Relaxed structures: MoPb on amorphous Al2O3

The learned potential PET-MAD made the oxide and the electrode by melting and quenching. DFT then relaxed the atoms toward forces of 0.1 eV/Å.

A periodic stack of oxide and electrode (Al58Mo27O87Pb26), relaxed in r2SCAN:
198
Lattice="10.5 0 0 0 10.5 0 0 0 27.6313" pbc="T T T"
O 7.471 8.004 0.027
Al 9.788 2.942 0.401
O 1.814 5.545 0.512
O 6.81 5.277 0.655
Al 0.165 5.952 0.678
O 1.08 2.828 1.041
O 4.185 1.272 1.134
O 8.994 1.494 1.193
O 4.008 4.181 1.186
O 6.414 2.78 1.33
O 9.74 4.548 1.318
O 2.373 9.165 1.304
Al 4.822 9.969 1.405
O 6.602 10.295 1.381
Al 9.862 10.453 1.566
Al 7.316 1.342 1.736
Al 7.191 8.592 1.724
Al 2.716 5.144 1.934
O 0.172 7.282 1.901
O 5.408 8.2 1.886
Al 4.752 2.74 1.976
O 0.776 0.637 2.285
Al 6.873 5.48 2.416
Al 1.729 7.945 2.396
O 8.864 9.202 2.369
O 7.691 7.047 2.615
O 3 6.776 2.656
Al 1.249 2.486 2.771
Al 2.36 10.463 2.808
Al 9.461 4.311 3.063
O 4.127 10.098 3.095
O 7.739 4.176 3.244
Al 4.643 7.248 3.174
Al 9.327 7.483 3.168
O 2.005 4.261 3.303
O 5.381 5.647 3.339
O 7.341 1.436 3.453
O 2.574 1.616 3.553
O 10.236 2.859 3.658
O 5.211 3.012 3.668
O 1.517 9.1 3.741
O 9.749 5.801 3.809
Al 6.993 3 4.373
O 4.74 8.117 4.707
Al 4.843 9.901 4.729
Al 4.758 4.392 4.758
O 9.61 0.179 4.89
Al 7.853 0.539 4.884
O 9.778 7.929 4.87
Al 2.214 4.776 5.119
Al 0.289 9.337 5.068
Al 10.013 1.934 5.208
Al 2.715 1.817 5.315
O 3.693 5.796 5.295
O 6.438 10.204 5.281
O 8.266 2.232 5.535
O 3.35 3.428 5.53
Al 9.912 6.204 5.542
O 6.285 4.142 5.642
O 3.588 0.28 5.734
O 1.081 1.939 5.882
O 0.925 5.5 5.923
Al 4.452 7.143 6.18
O 8.577 5.745 6.497
O 1.162 9.39 6.53
Al 6.979 5.299 6.797
Al 2.775 9.737 6.966
O 5.774 6.496 7.094
O 3.754 8.345 7.235
Pb 9.233 1.284 8.715
Pb 10.363 8.724 8.838
Pb 2.179 1.054 9.019
Pb 5.181 7.933 9.317
Pb 7.076 3.723 9.498
Pb 3.721 3.761 9.885
Pb 1.851 6.354 10.099
Pb 9.004 6.285 10.287
Pb 0.25 3.493 10.375
Pb 5.334 0.981 10.482
Pb 7.861 9.481 10.567
Pb 2.884 9.21 11.011
Mo 0.312 0.321 11.224
Mo 8.201 1.914 11.497
Pb 5.358 5.809 11.694
Mo 2.516 1.757 11.867
Mo 0.19 8.321 12.049
Mo 8.039 4.074 12.426
Mo 2.626 4.41 12.65
Mo 5.473 2.993 12.916
Mo 2.306 7.094 13.132
Mo 6.736 0.274 13.211
Mo 0.216 2.353 13.158
Mo 9.362 10.436 13.178
Pb 8.119 7.736 13.26
Mo 4.788 8.294 13.327
Mo 4.132 0.437 13.405
Pb 10.413 5.416 13.379
Mo 1.692 10.059 13.698
Mo 8.085 2.267 14.238
Mo 2.772 2.666 14.344
Mo 4.205 5.577 14.414
Mo 0.111 8.377 14.941
Pb 6.948 4.879 15.133
Mo 6.234 7.768 15.242
Mo 3.197 8.58 15.222
Mo 5.616 2.174 15.27
Mo 0.184 0.808 15.42
Mo 1.994 6.017 15.355
Mo 8.117 9.929 15.38
Mo 5.349 10.132 15.723
Mo 2.972 0.642 15.95
Pb 0.301 3.604 16.149
Pb 3.535 3.779 17.018
Pb 9.002 6.658 17.095
Mo 9.787 9.582 17.087
Pb 8.318 1.687 17.306
Pb 4.473 6.863 17.421
Pb 1.641 8.092 17.728
Pb 6.971 9.014 17.991
Pb 6.476 3.933 18.233
Pb 1.41 0.918 18.323
Pb 4.751 1.016 18.325
O 2.151 3.363 20.351
O 3.501 8.09 20.81
O 6.923 4.492 20.971
Al 1.319 2.049 21.103
O 6.553 9.584 21.161
Al 8.459 3.748 21.318
Al 2.256 4.76 21.319
O 9.144 7.668 21.259
O 7.979 1.999 21.376
O 10.218 2.972 21.402
O 1.346 6.335 21.463
O 6.031 7.147 21.461
Al 4.973 8.664 21.465
Al 7.549 8.111 21.624
O 0.375 0.563 21.689
Al 5.666 5.421 21.74
O 3.922 5.083 21.825
Al 6.901 0.685 21.914
Al 10.177 6.617 22.136
Al 2.581 7.528 22.163
Al 9.446 1.416 22.279
O 9.339 5.032 22.303
O 2.523 1.354 22.588
O 5.566 1.354 22.686
O 8.372 0.076 22.876
O 1.534 8.737 22.93
O 1.689 4.239 23.018
O 4.432 9.319 22.963
Al 1.437 10.498 22.974
Al 10.462 3.945 23.249
Al 4.063 1.647 23.441
O 7.496 8.059 23.425
O 6.032 5.373 23.554
O 9.908 2.328 23.747
O 3.136 6.701 23.666
Al 3.207 4.855 23.756
O 4.289 3.364 23.924
O 10.401 6.913 23.968
Al 8.175 9.507 24.249
Al 6.464 6.934 24.277
Al 5.897 3.847 24.507
O 7.308 2.784 24.561
Al 0.779 8.422 24.56
Al 4.983 9.602 24.554
O 0.676 10.28 24.592
O 9.775 4.487 24.89
O 6.648 10.095 24.935
O 4.149 0.657 24.992
O 5.141 7.85 25.039
Al 9.111 2.825 25.302
Al 9.345 6.132 25.255
O 9.339 8.702 25.308
Al 7.059 1.222 25.432
O 3.077 5.191 25.52
Al 3.56 6.951 25.492
O 8.773 0.898 25.621
O 7.522 6.367 25.597
O 2.183 8.215 25.877
Al 10.459 0.422 26.119
O 5.624 4.245 26.219
O 0.135 2.3 26.454
O 6.067 1.748 26.723
O 3.329 2.745 26.702
Al 4.378 1.212 26.81
O 1.722 0.447 26.903
O 8.418 3.347 26.938
Al 3.948 4.58 26.946
O 9.895 6.706 26.898
O 4.59 6.438 27.033
Al 9.083 8.322 27.005
Al 6.399 6.569 27.132
Al 1.776 2.187 27.201
Al 2.566 9.428 27.185
O 4.285 9.864 27.242
Al 6.745 3.57 27.421
O 9.988 9.755 27.548

A periodic stack of oxide and electrode (Al58Mo27O87Pb26), relaxed in r2SCAN:
198
Lattice="10.5 0 0 0 10.5 0 0 0 28.2785" pbc="T T T"
Al 2.721 5.772 0.215
O 6.078 3.451 0.28
O 8.914 4.361 0.343
O 6.328 5.949 0.436
Al 0.19 0.399 0.497
Al 5.612 1.75 0.499
O 3.855 1.315 0.646
O 2.776 4.064 0.585
O 1.578 9.74 0.818
Al 3.404 10.061 0.759
O 0.88 5.987 0.891
Al 2.554 2.475 1.022
Al 0.998 7.816 1.017
Al 5.522 7.487 1.143
Al 7.33 4.673 1.208
O 9.63 8.116 1.295
Al 10.021 5.14 1.512
O 3.941 6.535 1.508
O 4.784 9.278 1.563
O 10.047 1.087 1.977
O 6.096 1.239 2.109
O 8.565 5.96 2.245
O 6.478 7.623 2.615
O 1.797 7.704 2.642
O 7.94 9.677 2.601
Al 6.15 9.972 2.629
O 2.185 2.199 2.744
O 0.144 4.016 2.687
Al 8.351 7.884 2.727
O 7.18 3.971 2.804
Al 0.409 2.302 2.989
Al 3.147 6.49 3.138
Al 6.451 2.477 3.407
Al 9.066 0.35 3.458
O 2.575 4.907 3.708
Al 7.91 5.362 3.896
O 7.724 1.456 4.089
O 4.841 2.836 4.129
Al 0.934 8.266 4.062
Al 2.962 3.124 4.187
O 10.067 9.374 4.181
O 5.676 9.523 4.241
Al 0.673 4.86 4.338
O 10.258 1.454 4.35
O 8.252 7.253 4.403
Al 5.92 7.567 4.408
O 4.074 7.282 4.486
O 6.264 5.757 4.633
O 9.352 4.742 4.721
O 0.755 6.642 4.784
O 2.116 9.175 4.977
O 1.308 3.325 5.093
O 3.241 1.689 5.604
O 7.258 3.428 5.77
Al 7.853 1.706 5.927
Al 0.324 2.057 5.903
Al 4.875 2.413 5.948
Al 3.231 8.056 5.886
Al 2.599 0.098 5.96
Al 9.988 9.761 6.035
Al 5.773 9.86 5.983
O 6.49 8.188 6.144
O 8.493 0.062 6.171
Al 6.25 4.817 6.161
Al 8.105 7.389 6.216
O 6.048 1.103 6.285
O 0.89 0.422 6.487
Al 9.014 4.406 6.467
O 4.034 9.577 6.47
O 9.769 8.067 6.645
O 9.379 2.631 6.675
O 4.829 3.982 6.686
Al 0.599 6.744 6.651
O 7.722 5.731 6.814
O 2.196 7.291 7
O 10.424 5.247 7.09
Pb 2.498 3.932 9.739
Pb 7.459 8.669 9.75
Pb 8.238 1.429 9.953
Pb 4.694 9.965 9.952
Pb 7.259 4.715 10.172
Pb 1.872 0.792 10.362
Pb 4.443 6.493 10.544
Pb 1.009 6.498 10.709
Pb 4.841 2.636 10.937
Pb 10.18 3.589 11.124
Pb 10.187 9.336 11.063
Mo 2.707 8.55 11.94
Pb 8.546 6.718 12.179
Mo 6.608 0.417 12.261
Mo 5.924 8.472 12.343
Mo 7.291 2.737 12.549
Mo 3.886 0.253 12.771
Mo 9.55 1.288 12.866
Mo 2.065 2.46 12.882
Mo 3.185 4.858 12.948
Mo 5.902 5.184 12.93
Mo 1.145 10.477 13.366
Mo 4.143 7.276 13.646
Mo 1.047 7.639 13.586
Mo 8.434 9.383 13.714
Mo 4.877 2.465 13.893
Mo 0.784 4.352 13.989
Mo 5.534 9.854 14.614
Pb 8.225 4.277 14.749
Mo 6.848 7.067 14.69
Mo 7.699 1.192 14.756
Mo 10.48 2.115 15.128
Mo 2.731 8.889 15.064
Mo 2.773 0.871 15.19
Mo 4.878 4.881 15.176
Mo 2.237 6.085 15.249
Mo 10.245 10.085 15.426
Mo 2.698 3.273 15.55
Pb 9.706 7.172 15.831
Mo 7.365 9.303 16.168
Mo 5.031 7.331 16.266
Pb 5.705 2.358 16.693
Pb 0.403 4.448 17.246
Pb 4.353 10.029 17.416
Pb 8.658 1.477 17.514
Pb 6.936 5.283 17.452
Pb 1.222 1.074 17.741
Pb 1.945 7.945 17.802
Pb 3.535 5.246 17.913
Pb 9.428 8.938 18.429
Pb 6.211 8.13 18.836
Pb 3.702 2.296 18.97
Pb 6.983 0.45 19.962
O 3.382 8.216 21.101
O 0.05 2.206 21.212
O 6.452 6.468 21.365
O 8.717 10.132 21.489
O 1.661 4.793 21.611
O 0.553 9.546 21.626
Al 10.149 0.625 21.707
Al 4.805 7.404 21.666
O 5.962 3.101 21.865
O 9.5 6.899 21.963
Al 2.072 8.786 22.031
Al 5.94 4.815 22.054
O 4.339 5.603 22.149
Al 0.801 3.327 22.234
Al 0.5 5.977 22.23
Al 9.462 8.759 22.41
Al 7.779 6.681 22.494
Al 3.164 4.457 22.813
O 1.59 7.214 22.84
O 5.163 8.61 23.011
O 6.831 0.517 23.144
O 2.263 2.869 23.075
Al 5.77 2.054 23.307
O 10.437 4.598 23.35
O 7.844 8.237 23.266
O 7.18 5.253 23.381
O 2.37 9.813 23.489
O 9.987 0.957 23.559
O 4.496 3.466 23.944
Al 6.641 9.381 23.858
O 4.389 0.902 23.975
O 10.219 8.929 24.048
Al 8.259 1.106 24.084
Al 4.067 9.531 24.143
O 7.284 2.608 24.343
Al 3.147 2.075 24.404
O 2.876 5.297 24.424
Al 0.848 10.35 24.439
Al 2.184 6.878 24.453
Al 7.255 4.283 24.848
Al 10.408 4.975 25.064
O 1.65 1.275 25.215
O 3.218 8.083 25.169
O 0.605 6.585 25.269
O 5.561 9.388 25.31
O 8.04 10.419 25.368
Al 4.061 4.45 25.501
Al 10.231 8.145 25.617
O 8.744 4.752 25.685
O 5.883 4.568 25.931
O 3.199 2.971 26.04
O 1.004 9.345 26.106
O 0.482 3.853 26.344
Al 1.582 2.462 26.533
Al 2.531 8.655 26.685
O 8.846 2.158 26.849
O 9.078 7.711 26.77
Al 8.085 0.673 26.93
Al 9.311 3.737 27.046
Al 5.658 9.585 27.032
O 3.903 5.477 27.08
O 3.879 9.579 27.382
O 6.362 0.676 27.551
Al 5.463 4.87 27.63
O 2.174 7.48 27.909
O 9.188 10.243 27.993
O 6.672 8.527 28.127
Al 8.553 8.553 28.144
O 1.239 1.784 28.165

A periodic stack of oxide and electrode (Al58Mo27O87Pb26), relaxed in r2SCAN:
198
Lattice="10.5 0 0 0 10.5 0 0 0 28.0174" pbc="T T T"
O 4.647 2.227 0.071
O 3.986 5.168 0.065
O 10.192 7.186 0.232
O 5.96 10.175 0.242
O 6.812 3.934 0.294
Al 5.838 8.464 0.418
Al 5.128 3.905 0.546
O 0.413 1.482 0.681
Al 0.632 3.245 0.857
O 7.534 7.954 0.858
Al 2.465 5.149 0.999
Al 5.745 1.131 1.071
O 0.501 9.385 1.216
O 4.395 8.196 1.351
Al 7.946 3.394 1.467
O 7.429 1.641 1.673
O 2.238 3.483 1.671
O 9.698 3.77 1.753
Al 0.303 7.668 1.947
O 1.692 6.417 1.955
Al 0.818 0.395 2.07
O 4.811 3.913 2.346
O 4.758 1.28 2.56
O 9.268 6.757 2.649
Al 3.383 2.635 2.746
O 6.104 6.673 2.723
Al 7.673 7.569 2.67
O 2.333 0.85 2.798
Al 8.12 0.515 2.862
O 7.653 4.423 2.868
Al 4.576 7.585 2.941
O 9.892 0.507 3.084
O 7.523 9.35 3.129
Al 6.004 4.953 3.192
Al 9.391 5.015 3.255
Al 3.814 0.117 3.486
O 3.668 6.291 3.734
O 0.9 8.012 3.721
Al 1.847 6.412 3.775
O 0.551 5.148 4.022
O 4.381 9.024 4.012
O 2.819 3.161 4.381
O 7.91 1.107 4.495
O 7.56 7.411 4.757
Al 9.873 0.66 4.886
O 6.057 5.004 4.921
Al 7.579 9.137 4.952
O 3.819 0.824 5.085
O 10.37 2.324 5.099
O 8.884 4.866 5.13
Al 0.189 8.599 5.294
O 9.196 9.583 5.381
Al 1.388 3.101 5.54
O 0.984 10.254 5.494
Al 7.493 5.909 5.641
Al 3.846 6.007 5.594
O 2.097 6.241 5.614
Al 3.877 2.568 5.773
Al 0.381 5.733 5.814
Al 4.729 9.028 5.888
O 6.338 9.986 5.927
Al 6.981 1.292 5.989
Al 9.3 3.397 6.15
O 4.841 7.314 6.138
Al 2.483 0.323 6.215
O 5.626 2.426 6.171
O 10.215 7.242 6.237
O 4.066 4.374 6.352
Al 5.835 4.182 6.542
O 2.346 2.054 6.645
O 0.409 4.168 6.626
O 8.219 2.231 6.805
O 3.428 9.577 6.937
O 7.138 5.141 7.173
Pb 3.367 8.088 9.05
Pb 5.017 5.041 9.467
Pb 9.075 4.366 9.687
Pb 8.283 10.282 9.654
Pb 7.532 7.303 9.943
Pb 3.17 2.248 10.136
Pb 0.435 8.002 10.303
Pb 6.579 2.512 10.54
Pb 0.081 1.465 10.647
Pb 5.316 9.958 10.77
Pb 1.452 5.083 11.444
Pb 4.457 7.014 11.83
Mo 6.949 5.21 11.897
Mo 9.242 6.07 12.223
Pb 2.072 9.97 12.159
Mo 4.179 4.007 12.407
Mo 9.33 3.328 12.51
Mo 9.306 9.196 12.477
Mo 7.567 0.528 12.781
Mo 4.399 1.375 12.81
Mo 1.768 2.567 12.948
Mo 7.324 7.843 12.962
Mo 6.491 3.109 13.449
Mo 10.495 0.904 13.827
Mo 5.59 9.7 13.953
Mo 2.724 5.205 14.248
Mo 0.138 4.518 14.283
Mo 5.484 5.858 14.338
Mo 8.018 5.267 14.388
Mo 3.085 0.518 14.748
Mo 8.439 9.921 14.805
Mo 8.658 2.316 14.861
Mo 4.017 3.198 14.941
Pb 10.056 7.395 14.862
Pb 3.382 7.976 14.91
Mo 5.987 1.215 15.316
Mo 1.417 2.472 15.416
Mo 6.584 7.902 15.464
Mo 6.531 3.637 16.154
Mo 4.599 5.256 16.591
Pb 0.513 10.476 16.642
Mo 9.365 4.095 16.676
Mo 7.602 5.922 16.742
Pb 1.703 4.955 17.142
Pb 4.841 9.954 17.207
Pb 7.875 1.499 17.806
Pb 3.815 2.41 17.815
Pb 2.181 8.044 17.773
Pb 8.427 8.701 17.786
Pb 0.394 2.429 18.614
Pb 5.427 7.298 18.62
Pb 6.423 4.197 18.935
Pb 9.355 5.818 19.047
O 3.443 7.445 20.932
O 1.835 4.765 21.115
O 5.258 9.964 21.094
O 8.967 2.744 21.161
Al 2.177 6.402 21.443
O 0.61 7.333 21.547
Al 7.553 3.502 21.647
O 6.017 2.444 21.742
Al 4.069 8.875 21.7
O 0.929 1.972 21.815
O 7.696 5.365 21.816
O 2.495 9.856 21.792
Al 9.152 6.569 21.857
Al 6.153 0.618 21.988
O 10.203 10.218 21.979
Al 9.695 1.524 22.144
Al 0.95 8.995 22.06
O 3.297 2.423 22.2
Al 1.774 3.468 22.185
O 8.324 8.027 22.214
O 7.874 0.541 22.325
Al 2.259 0.971 22.43
Al 4.755 3.244 22.676
O 4.895 5.036 22.742
Al 8.707 9.573 22.754
Al 6.622 5.317 23.213
O 2.445 6.361 23.263
O 4.453 8.295 23.404
O 9.782 6.079 23.508
O 5.397 0.398 23.608
O 7.282 3.682 23.566
Al 4.182 6.488 23.786
O 0.901 8.597 23.798
O 9.803 2.195 23.884
Al 0.887 6.847 23.928
O 1.756 3.596 24.023
O 1.67 0.674 24.085
O 6.136 6.472 24.398
O 4.684 3.015 24.491
O 9.154 9.835 24.477
Al 8.403 2.884 24.719
Al 4.846 9.5 24.791
Al 5.606 1.554 24.92
Al 0.94 2.133 24.899
Al 0.444 9.98 24.873
Al 3.175 3.832 25.126
Al 9.35 5.768 25.238
O 7.352 1.51 25.417
O 3.747 5.538 25.378
O 6.606 9.177 25.407
O 0.524 6.274 25.591
O 8.959 4.182 25.707
Al 6.723 7.431 25.709
Al 8.013 10.31 25.743
O 4.531 0.551 25.865
O 3.832 8.435 25.903
O 0.14 1.003 26.039
O 8.395 7.069 26.134
O 2.483 2.597 26.207
O 0.875 9.115 26.389
Al 4.017 6.586 26.836
Al 3.456 1.327 27.02
Al 2.521 8.902 26.98
O 5.687 7.186 27.117
O 8.931 9.787 27.213
Al 0.862 6.364 27.271
O 2.426 7.145 27.491
Al 0.299 10.487 27.521
O 2.503 0.025 27.679
Al 8.805 8.053 27.65
O 1.098 4.722 27.896

A periodic stack of oxide and electrode (Al58Mo27O87Pb26), relaxed in r2SCAN:
198
Lattice="10.5 0 0 0 10.5 0 0 0 28.9335" pbc="T T T"
O 7.933 9.961 0.006
Al 3.676 1.615 0.252
O 4.592 3.148 0.268
Al 1.987 5.861 0.449
O 5.618 7.878 0.417
O 5.024 0.294 0.549
Al 9.205 5.679 0.454
O 8.598 3.972 0.726
Al 4.365 9.162 0.662
Al 9.738 9.96 0.737
Al 6.255 3.541 0.77
Al 6.737 0.34 0.956
O 9.797 1.182 1.039
O 7.126 2.03 0.974
O 0.336 5.432 0.994
O 8.128 6.82 1.03
O 1.106 9.879 1.051
O 2.198 7.462 1.202
Al 1.17 1.16 1.535
O 5.756 5.135 1.624
Al 6.537 6.79 1.578
Al 8.844 2.479 1.796
O 2.505 4.879 2.014
O 2.984 1.638 2.066
O 9.385 9.078 2.203
O 3.921 9.253 2.374
O 0.262 2.883 2.492
Al 0.802 4.583 2.534
Al 4.171 5.073 2.532
O 6.724 10.053 2.606
Al 2.837 7.898 2.787
O 4.149 6.716 3.2
O 6.815 7.478 3.219
Al 7.961 8.881 3.237
O 0.785 0.485 3.32
O 8.025 2.44 3.325
Al 0.15 9.348 3.452
Al 5.116 10.022 3.528
Al 3.623 2.3 3.561
O 4.511 3.867 3.763
O 5.063 1.263 3.91
O 1.486 8.225 3.876
O 0.092 5.105 3.986
Al 0.607 2.048 4.067
Al 6.825 1.812 4.402
Al 5.433 7.285 4.368
O 2.162 2.846 4.514
O 9.208 8.953 4.545
O 5.017 8.875 4.795
O 7.454 0.502 5.332
O 5.806 5.896 5.371
O 10.179 1.711 5.468
Al 5.157 4.226 5.48
O 2.33 6.042 5.479
O 6.482 3.074 5.623
Al 10.143 5.335 5.63
Al 1.533 7.572 5.633
Al 2.295 4.32 5.755
O 8.514 4.937 6.143
O 10.363 7.044 6.095
Al 9.136 8.342 6.218
Al 8.833 0.795 6.266
O 3.804 3.908 6.475
O 0.675 4.106 6.549
Al 7.139 6.046 6.613
O 7.63 7.66 6.629
O 1.705 9.021 6.555
Al 7.596 3.577 6.935
Al 0.082 2.516 7.041
O 9.593 9.868 7.051
O 8.776 2.325 7.346
Al 0.843 10.07 7.631
O 6.558 4.788 7.699
O 1.001 1.294 7.792
Pb 4.373 8.626 8.438
Pb 4.003 5.253 8.821
Pb 3.671 1.137 9.43
Pb 7.125 9.42 9.84
Pb 6.8 1.928 10.009
Pb 1.758 8.687 10.127
Pb 10.076 0.468 10.805
Pb 2.285 3.547 10.928
Pb 9.064 4.235 11.068
Mo 5.649 4.338 11.106
Pb 5.244 7.112 11.218
Pb 8.823 7.585 11.69
Mo 4.57 9.806 11.748
Mo 2.399 0.639 12.235
Mo 4.749 2.255 12.17
Mo 7.253 0.215 12.632
Mo 1.032 8.9 12.824
Mo 7.176 2.928 12.866
Mo 4.318 5.007 13.095
Pb 1.592 6.033 13.081
Mo 7.012 5.431 13.226
Mo 10.184 1.666 13.413
Mo 3.483 8.571 13.585
Mo 6.35 8.565 13.564
Mo 2.497 2.917 13.884
Mo 9.353 9.742 13.941
Mo 9.874 4.131 13.958
Mo 4.77 0.703 14.103
Mo 1.833 0.385 14.644
Mo 5.35 3.37 14.812
Mo 7.971 1.803 14.936
Pb 8.81 7.082 14.897
Mo 7.869 4.337 15.463
Pb 5.54 6.635 15.643
Mo 7.04 9.84 15.584
Mo 0.35 2.729 15.795
Pb 1.261 8.205 15.901
Mo 9.921 0.376 16.148
Mo 3.959 9.901 16.121
Mo 3.393 2.206 16.246
Pb 2.748 5.108 16.171
Mo 5.92 1.262 16.715
Mo 1.761 0.353 17.181
Pb 9.983 5.459 17.53
Pb 8.626 2.608 17.826
Pb 5.553 4.105 17.855
Pb 8.802 8.635 17.862
Pb 5.8 9.024 18.319
Pb 1.523 3.063 18.663
Pb 2.718 8.745 18.975
Pb 4.005 1.203 19.085
Pb 10.307 0.27 19.391
Pb 6.959 1.115 19.866
O 9.086 5.759 20.548
Al 9.745 7.074 21.502
O 0.412 8.351 21.531
Al 9.738 4.526 21.571
O 0.118 2.98 21.851
O 3.043 4.234 22.2
O 0.331 5.714 22.301
O 8.386 7.916 22.421
O 8.584 0.666 22.474
Al 1.835 2.929 22.529
O 6.172 5.956 22.519
O 2.112 1.249 22.623
O 8.394 3.827 22.644
Al 9.271 2.195 22.787
Al 4.59 5.042 22.773
Al 1.101 8.677 23.063
Al 8.725 9.577 23.123
Al 1.842 5.578 23.227
O 3.515 6.312 23.323
Al 7.158 4.794 23.45
O 2.728 9.289 23.381
Al 6.921 7.435 23.467
Al 3.129 0.561 23.821
O 5.638 3.904 23.812
O 10.347 9.588 23.936
O 1.428 3.911 24.074
O 1.395 7.198 24.124
O 5.328 8.044 24.085
Al 3.541 7.87 24.176
O 7.421 9.231 24.285
O 3.57 2.243 24.507
O 9.606 2.224 24.523
O 7.692 6.115 24.602
Al 5.857 9.472 25.035
O 4.354 10.4 24.96
Al 5.227 2.654 25.084
O 6.701 1.75 25.408
Al 10.465 3.518 25.474
Al 2.724 3.666 25.453
O 10.178 5.285 25.543
Al 8.403 1.568 25.736
Al 10.473 9.572 25.692
O 2.433 5.47 25.806
Al 0.93 6.574 25.809
O 10.058 7.812 25.941
O 3.263 8.069 25.931
Al 8.782 6.47 26.067
O 1.393 2.829 26.342
O 4.36 3.671 26.29
O 1.429 10.367 26.301
O 8.987 10.432 26.298
Al 3.722 9.769 26.676
O 9.047 2.879 26.767
O 5.532 9.207 26.799
Al 3.261 6.565 26.983
O 7.675 7.714 26.984
O 5.07 6.282 27.09
Al 1.863 1.354 27.188
O 3.592 0.978 27.365
Al 6.006 7.67 27.546
Al 8.571 9.134 27.511
O 8.898 5.533 27.648
O 1.532 6.985 27.699
Al 4.769 4.491 27.782
Al 8.248 3.922 27.861
O 6.534 4.124 28.026
O 10.17 8.913 28.277
O 3.184 9.044 28.311
O 3.293 5.323 28.381
Al 1.472 8.563 28.783
O 1.817 1.761 28.889
